Relaxed surfaces of Cs2NaScCl6 (Fm-3m)

Miller indices refer to the conventional cell with roughly a = 10.4 Å. A slab's termination, or an adsorbate's site, needn't be the most stable one. Unless it was free, the lattice is the bulk crystal's, which may come from another functional.

A (111) slab (36 Cl, 12 Cs, 6 Na and 6 Sc atoms), relaxed in r2SCAN+rVV10:
60
Lattice="7.358 0 0 0 12.7444 0 0 0 34.4033" pbc="T T F"
Na 0 12.735 8.463
Cl 1.945 1.14 9.634
Cl 5.413 1.14 9.634
Cl 0 10.493 9.669
Cl 3.679 4.197 9.787
Cl 1.777 7.459 9.806
Cl 5.581 7.459 9.806
Cs 0 4.378 9.88
Cs 3.679 10.457 9.945
Sc 3.679 2.195 11.124
Sc 0 8.427 11.141
Cl 3.679 0.1 12.538
Cl 1.906 3.098 12.611
Cl 5.452 3.098 12.611
Cl 1.725 9.535 12.634
Cl 5.633 9.535 12.634
Cs 3.679 6.387 12.667
Cl 0 6.473 12.687
Cs 0 12.725 12.719
Na 0 4.241 14.214
Na 3.679 10.628 14.182
Cs 3.679 2.124 15.695
Cs 0 8.496 15.695
Cl 0 2.028 15.771
Cl 1.926 5.35 15.77
Cl 5.432 5.35 15.77
Cl 3.679 8.401 15.764
Cl 1.76 11.738 15.764
Cl 5.598 11.738 15.764
Sc 0 0 17.202
Sc 3.679 6.372 17.202
Cl 1.76 1.006 18.639
Cl 5.598 1.006 18.639
Cl 3.679 4.343 18.64
Cl 1.926 7.395 18.634
Cl 5.432 7.395 18.634
Cl 0 10.717 18.632
Cs 0 4.249 18.708
Cs 3.679 10.62 18.709
Na 3.679 2.116 20.221
Na 0 8.503 20.189
Cs 0 0.019 21.684
Cl 0 6.272 21.716
Cs 3.679 6.358 21.737
Cl 1.725 3.21 21.769
Cl 5.633 3.21 21.769
Cl 1.906 9.646 21.793
Cl 5.452 9.646 21.793
Cl 3.679 12.644 21.865
Sc 0 4.318 23.263
Sc 3.679 10.549 23.28
Cs 3.679 2.287 24.458
Cs 0 8.366 24.523
Cl 1.777 5.285 24.597
Cl 5.581 5.285 24.597
Cl 3.679 8.547 24.616
Cl 0 2.251 24.734
Cl 1.945 11.605 24.77
Cl 5.413 11.605 24.77
Na 0 0.01 25.94

A (110) slab (18 Cl, 6 Cs, 3 Na and 3 Sc atoms), relaxed in r2SCAN+rVV10:
30
Lattice="7.358 0 0 0 10.4057 0 0 0 27.2508" pbc="T T F"
Cl 1.864 0 8.247
Cl 5.494 0 8.247
Sc 3.679 0 9.801
Cl 3.679 2.548 9.939
Cl 3.679 7.858 9.939
Cs 0 2.34 10.042
Cs 0 8.066 10.042
Na 3.679 5.203 10.074
Cl 1.963 0 11.732
Cl 5.395 0 11.732
Cl 1.724 5.203 11.839
Cl 5.634 5.203 11.839
Na 0 0 13.625
Cs 3.679 2.528 13.625
Cl 0 2.728 13.625
Sc 0 5.203 13.625
Cl 0 7.678 13.625
Cs 3.679 7.877 13.625
Cl 1.724 5.203 15.412
Cl 5.634 5.203 15.412
Cl 1.963 0 15.519
Cl 5.395 0 15.519
Cs 0 2.34 17.209
Na 3.679 5.203 17.176
Cs 0 8.066 17.209
Cl 3.679 2.548 17.312
Cl 3.679 7.858 17.312
Sc 3.679 0 17.45
Cl 1.864 0 19.004
Cl 5.494 0 19.004

A (100) slab (18 Cl, 6 Cs, 3 Na and 3 Sc atoms), relaxed in r2SCAN+rVV10 with the first 10 atoms held:
30
Lattice="7.358 0 0 0 7.358 0 0 0 29.5046" pbc="T T F"
Sc 0 0 13.393
Cl 1.756 1.756 13.393
Cl 5.602 1.756 13.393
Na 3.679 3.679 13.393
Cl 1.756 5.602 13.393
Cl 5.602 5.602 13.393
Cl 0 0 15.877
Cs 3.679 0 15.994
Cs 0 3.679 15.994
Cl 3.679 3.679 16.112
Na 0 0 8.101
Cl 1.963 1.963 8.112
Cl 5.395 1.963 8.112
Cl 1.963 5.395 8.112
Cl 5.395 5.395 8.112
Sc 3.679 3.679 8.375
Cs 3.679 0 10.711
Cs 0 3.679 10.711
Cl 3.679 3.679 10.757
Cl 0 0 10.887
Cl 1.924 1.924 18.57
Cl 5.434 1.924 18.57
Sc 3.679 3.679 18.597
Cl 1.924 5.434 18.57
Cl 5.434 5.434 18.57
Na 0 0 18.756
Cs 3.679 0 21.015
Cs 0 3.679 21.015
Cl 3.679 3.679 21.095
Cl 0 0 21.427

A (210) slab (30 Cl, 10 Cs, 5 Na and 5 Sc atoms), relaxed in r2SCAN+rVV10 with the first 20 atoms held:
50
Lattice="10.4057 0 0 -5.2029 11.634 0 0 0 29.0198" pbc="T T F"
Cl 0 1.216 12.633
Cl -2.719 6.98 12.739
Na 0 6.98 12.739
Cl 2.719 6.98 12.739
Sc 5.203 6.98 12.739
Cl 5.203 1.111 12.844
Cl 5.203 9.202 13.849
Cs 2.601 3.49 13.902
Cs 7.804 3.49 13.902
Cl 0 9.412 13.954
Cl 5.203 5.87 14.96
Na 0 0 15.065
Cl 2.719 0 15.065
Sc 5.203 0 15.065
Cl 7.687 0 15.065
Cl 0 5.764 15.17
Cl 5.203 2.222 16.176
Cs -2.601 8.144 16.229
Cs 2.601 8.144 16.229
Cl 0 2.432 16.281
Cl 0 3.625 8.278
Cl 0 0.071 9.346
Cs -2.365 5.872 9.525
Cs 2.365 5.872 9.525
Sc 0 2.265 10.304
Cl 0 8.254 10.305
Cl 2.546 2.328 10.376
Cl 7.86 2.328 10.376
Na 5.203 2.339 10.52
Cl 5.203 8.022 10.494
Cl 0 4.472 11.632
Cl 5.203 4.757 11.58
Cs -2.673 10.43 11.571
Cs 2.673 10.43 11.571
Cl 2.516 4.605 17.35
Cl 7.889 4.605 17.35
Na 5.203 4.817 17.418
Cl 5.203 10.417 17.392
Cl 0 10.614 17.363
Sc 0 4.659 17.469
Cl 0 6.913 18.399
Cs 2.414 1.216 18.477
Cs 7.992 1.216 18.477
Cl 5.203 7.136 18.872
Cl 0 3.492 19.574
Sc 5.203 9.469 19.585
Na 0 9.141 19.677
Cl -2.729 9.411 19.765
Cl 2.729 9.411 19.765
Cl 5.203 11.485 20.847

A (211) slab (30 Cl, 10 Cs, 5 Na and 5 Sc atoms), relaxed in r2SCAN+rVV10 with the first 20 atoms held:
50
Lattice="7.358 0 0 0 18.0233 0 0 0 28.0144" pbc="T T F"
Cl 1.756 16.454 12.342
Cl 5.602 16.454 12.342
Cl 1.923 7.578 12.438
Cl 5.435 7.578 12.438
Cl 0 13.585 13.356
Na 3.679 0 13.452
Cl 0 4.438 13.548
Cs 3.679 4.506 13.452
Sc 3.679 9.012 13.452
Cs 3.679 13.517 13.452
Cl 1.923 10.446 14.466
Cl 5.435 10.446 14.466
Cl 1.756 1.57 14.562
Cl 5.602 1.57 14.562
Cl 3.679 7.578 15.48
Sc 0 3.004 15.576
Cs 0 7.51 15.576
Na 0 12.016 15.576
Cs 0 16.521 15.576
Cl 3.679 16.454 15.672
Cl 1.975 1.682 8.22
Cl 5.383 1.682 8.22
Cl 0 16.472 9.315
Cs 3.679 16.776 9.259
Sc 3.679 2.913 9.356
Na 3.679 12.121 9.428
Cl 1.982 4.534 10.141
Cl 5.376 4.534 10.141
Cl 1.735 13.55 10.259
Cl 5.623 13.55 10.259
Cs 0 1.582 11.148
Na 0 5.908 11.284
Sc 0 15.083 11.279
Cl 3.679 1.599 11.37
Cl 3.679 10.426 11.382
Cs 0 10.591 11.59
Cl 1.741 4.51 16.621
Cl 5.617 4.51 16.621
Cl 1.943 13.601 16.579
Cl 5.415 13.601 16.579
Na 3.679 5.9 17.48
Cs 3.679 10.756 17.515
Cs 3.679 1.27 17.59
Cl 0 1.621 17.561
Cl 0 10.312 17.772
Sc 3.679 15.048 17.778
Cl 1.898 16.411 18.695
Cl 5.46 16.411 18.695
Cs 0 13.567 19.449
Cl 3.679 13.423 19.655

A (100) slab (18 Cl, 6 Cs, 3 Na and 3 Sc atoms), relaxed in r2SCAN+rVV10:
30
Lattice="7.358 0 0 0 7.358 0 0 0 31.9886" pbc="T T F"
Cl 3.679 3.679 8.234
Cs 3.679 0 8.476
Cl 1.924 1.892 10.745
Cl 5.434 1.892 10.745
Sc 3.679 3.679 10.674
Cl 1.924 5.466 10.745
Cl 5.434 5.466 10.745
Na 0 0 10.899
Cl 3.679 3.679 13.203
Cs 0 3.679 13.339
Cs 3.679 0 13.399
Cl 0 0 13.522
Sc 0 0 15.994
Cl 1.753 1.758 15.994
Cl 5.605 1.758 15.994
Na 3.679 3.679 15.994
Cl 1.753 5.6 15.994
Cl 5.605 5.6 15.994
Cl 0 0 18.466
Cs 3.679 0 18.59
Cs 0 3.679 18.65
Cl 3.679 3.679 18.786
Na 0 0 21.089
Cl 1.924 1.892 21.244
Cl 5.434 1.892 21.244
Cl 1.924 5.466 21.244
Cl 5.434 5.466 21.244
Sc 3.679 3.679 21.314
Cs 3.679 0 23.513
Cl 3.679 3.679 23.755

A (210) slab (30 Cl, 10 Cs, 5 Na and 5 Sc atoms), relaxed in r2SCAN+rVV10 with the first 14 atoms held:
50
Lattice="10.4057 0 0 -5.2029 11.634 0 0 0 28.014" pbc="T T F"
Cl 5.203 2.222 12.791
Cs -2.601 8.144 12.844
Cs 2.601 8.144 12.844
Cl 0 2.432 12.896
Cl 0 10.523 13.902
Sc 0 4.654 14.007
Cl 2.484 4.654 14.007
Na 5.203 4.654 14.007
Cl 7.922 4.654 14.007
Cl 5.203 10.418 14.112
Cl 0 6.875 15.118
Cs 2.601 1.163 15.17
Cs 7.804 1.163 15.17
Cl 5.203 7.085 15.223
Cl 5.118 4.798 8.169
Cs 2.719 10.774 8.462
Cl 2.727 7.122 9.017
Cl -0.229 1.512 9.229
Cl -2.772 6.858 9.281
Na -0.044 7.052 9.432
Cl 5.291 1.122 9.486
Sc 5.171 6.781 9.46
Cl 5.218 9.127 10.216
Cs 2.566 3.235 10.394
Cs 7.738 3.419 10.584
Cl 0.098 9.399 10.554
Na 0.046 0.045 11.46
Cl 5.04 5.812 11.616
Cl 0.032 5.709 11.726
Cl -2.466 11.6 11.729
Sc -0.004 11.626 11.664
Cl 2.508 11.611 11.79
Cl 2.695 9.33 16.224
Cl -0.032 3.599 16.288
Cl -2.737 9.341 16.285
Cl 5.366 3.495 16.398
Sc 5.206 9.315 16.35
Na -0.046 9.262 16.554
Cs 2.668 5.888 17.43
Cl 5.105 11.542 17.46
Cs -2.566 6.072 17.62
Cl 5.187 0.181 17.798
Cl 5.114 8.186 18.528
Na 0.044 2.256 18.582
Sc 5.234 2.526 18.554
Cl 2.772 2.449 18.733
Cl 0.229 7.795 18.785
Cl 7.679 2.185 18.997
Cs 2.484 10.167 19.552
Cl 5.288 4.509 19.845

A (211) slab (30 Cl, 10 Cs, 5 Na and 5 Sc atoms), relaxed in r2SCAN+rVV10:
50
Lattice="7.358 0 0 0 18.0233 0 0 0 26.9044" pbc="T T F"
Cl 1.961 1.598 8.2
Cl 5.397 1.598 8.2
Cl 0 8.101 9.209
Sc 3.679 2.804 9.31
Cs 3.679 16.674 9.288
Cs 3.679 7.405 9.35
Na 3.679 12.13 9.425
Cl 0 16.456 9.352
Cl 1.995 4.495 10.048
Cl 5.363 4.495 10.048
Cl 1.75 13.553 10.305
Cl 5.608 13.553 10.305
Na 0 6.117 10.991
Cs 0 1.551 11.187
Cl 3.679 10.317 11.285
Sc 0 15.06 11.326
Cl 3.679 1.571 11.356
Cs 0 10.548 11.49
Cl 1.774 16.445 12.358
Cl 5.584 16.445 12.358
Cl 1.945 7.528 12.515
Cl 5.413 7.528 12.515
Cs 3.679 4.485 13.408
Cl 0 13.604 13.397
Na 3.679 0 13.452
Cl 0 4.419 13.507
Sc 3.679 9.012 13.452
Cs 3.679 13.538 13.496
Cl 1.945 10.495 14.389
Cl 5.413 10.495 14.389
Cl 1.774 1.578 14.546
Cl 5.584 1.578 14.546
Cs 0 7.476 15.414
Cl 3.679 16.453 15.548
Sc 0 2.963 15.579
Cl 3.679 7.706 15.619
Cs 0 16.472 15.717
Na 0 11.906 15.913
Cl 1.75 4.47 16.599
Cl 5.608 4.47 16.599
Cl 1.995 13.529 16.857
Cl 5.363 13.529 16.857
Na 3.679 5.893 17.479
Cs 3.679 1.349 17.617
Cl 0 1.567 17.553
Cs 3.679 10.618 17.554
Sc 3.679 15.22 17.594
Cl 0 9.922 17.696
Cl 1.961 16.425 18.705
Cl 5.397 16.425 18.705

A (111) slab (48 Cl, 16 Cs, 8 Na and 8 Sc atoms), relaxed in r2SCAN+rVV10 with the first 22 atoms held:
80
Lattice="7.358 0 0 0 12.7444 0 0 0 40.411" pbc="T T F"
Sc 0 0 17.202
Sc 3.679 6.372 17.202
Cl 1.756 1.014 18.636
Cl 5.602 1.014 18.636
Cl 3.679 4.344 18.636
Cl 1.923 7.386 18.636
Cl 5.435 7.386 18.636
Cl 0 10.716 18.636
Cs 0 4.248 18.704
Cs 3.679 10.62 18.704
Na 3.679 2.124 20.206
Na 0 8.496 20.206
Cs 0 0 21.707
Cs 3.679 6.372 21.707
Cl 1.756 3.234 21.775
Cl 5.602 3.234 21.775
Cl 0 6.276 21.775
Cl 1.923 9.606 21.775
Cl 5.435 9.606 21.775
Cl 3.679 12.648 21.775
Sc 0 4.248 23.209
Sc 3.679 10.62 23.209
Na 0 12.735 8.463
Cl 1.945 1.14 9.634
Cl 5.413 1.14 9.634
Cl 0 10.493 9.669
Cl 3.679 4.197 9.787
Cl 1.777 7.459 9.806
Cl 5.581 7.459 9.806
Cs 0 4.378 9.88
Cs 3.679 10.457 9.945
Sc 3.679 2.195 11.124
Sc 0 8.427 11.141
Cl 3.679 0.1 12.538
Cl 1.906 3.098 12.611
Cl 5.452 3.098 12.611
Cl 1.725 9.535 12.634
Cl 5.633 9.535 12.634
Cs 3.679 6.387 12.667
Cl 0 6.473 12.687
Cs 0 12.725 12.719
Na 0 4.241 14.214
Na 3.679 10.628 14.182
Cs 3.679 2.124 15.695
Cs 0 8.496 15.695
Cl 0 2.028 15.771
Cl 1.926 5.35 15.77
Cl 5.432 5.35 15.77
Cl 3.679 8.401 15.764
Cl 1.76 11.738 15.764
Cl 5.598 11.738 15.764
Cl 0 2.219 24.647
Cl 1.753 5.27 24.641
Cl 5.605 5.27 24.641
Cl 3.679 8.593 24.64
Cl 1.919 11.626 24.647
Cl 5.439 11.626 24.647
Cs 3.679 2.125 24.716
Cs 0 8.496 24.716
Na 3.679 6.379 26.197
Na 0 12.737 26.229
Cl 3.679 4.147 27.724
Cs 0 4.234 27.744
Cs 3.679 10.64 27.692
Cl 1.954 1.085 27.777
Cl 5.404 1.085 27.777
Cl 1.773 7.522 27.8
Cl 5.585 7.522 27.8
Cl 0 10.52 27.873
Sc 3.679 2.194 29.27
Sc 0 8.425 29.287
Cs 0 0.163 30.466
Cs 3.679 6.242 30.531
Cl 1.902 3.161 30.605
Cl 5.456 3.161 30.605
Cl 0 6.423 30.624
Cl 3.679 0.127 30.742
Cl 1.734 9.481 30.777
Cl 5.624 9.481 30.777
Na 3.679 10.63 31.948

A (110) slab (30 Cl, 10 Cs, 5 Na and 5 Sc atoms), relaxed in r2SCAN+rVV10 with the first 14 atoms held:
50
Lattice="7.358 0 0 0 10.4057 0 0 0 34.6088" pbc="T T F"
Cl 1.756 5.203 15.382
Cl 5.602 5.203 15.382
Cl 1.923 0 15.548
Cl 5.435 0 15.548
Sc 3.679 0 17.304
Cl 3.679 2.484 17.304
Cs 0 2.601 17.304
Na 3.679 5.203 17.304
Cs 0 7.804 17.304
Cl 3.679 7.922 17.304
Cl 1.923 0 19.061
Cl 5.435 0 19.061
Cl 1.756 5.203 19.227
Cl 5.602 5.203 19.227
Cl 1.861 0 8.26
Cl 5.497 0 8.26
Sc 3.679 0 9.809
Cl 3.679 2.545 9.947
Cl 3.679 7.861 9.947
Cs 0 2.344 10.056
Na 3.679 5.203 10.07
Cs 0 8.062 10.056
Cl 1.971 0 11.75
Cl 5.387 0 11.75
Cl 1.714 5.203 11.824
Cl 5.644 5.203 11.824
Na 0 0 13.617
Cs 3.679 2.565 13.612
Cl 0 2.724 13.646
Sc 0 5.203 13.64
Cl 0 7.682 13.646
Cs 3.679 7.84 13.612
Na 0 0 20.992
Cs 3.679 2.565 20.997
Cl 0 2.724 20.963
Sc 0 5.203 20.969
Cl 0 7.682 20.963
Cs 3.679 7.84 20.997
Cl 1.714 5.203 22.784
Cl 5.644 5.203 22.784
Cl 1.971 0 22.859
Cl 5.387 0 22.859
Na 3.679 5.203 24.539
Cs 0 2.344 24.553
Cs 0 8.062 24.553
Cl 3.679 2.545 24.662
Cl 3.679 7.861 24.662
Sc 3.679 0 24.799
Cl 1.861 0 26.349
Cl 5.497 0 26.349
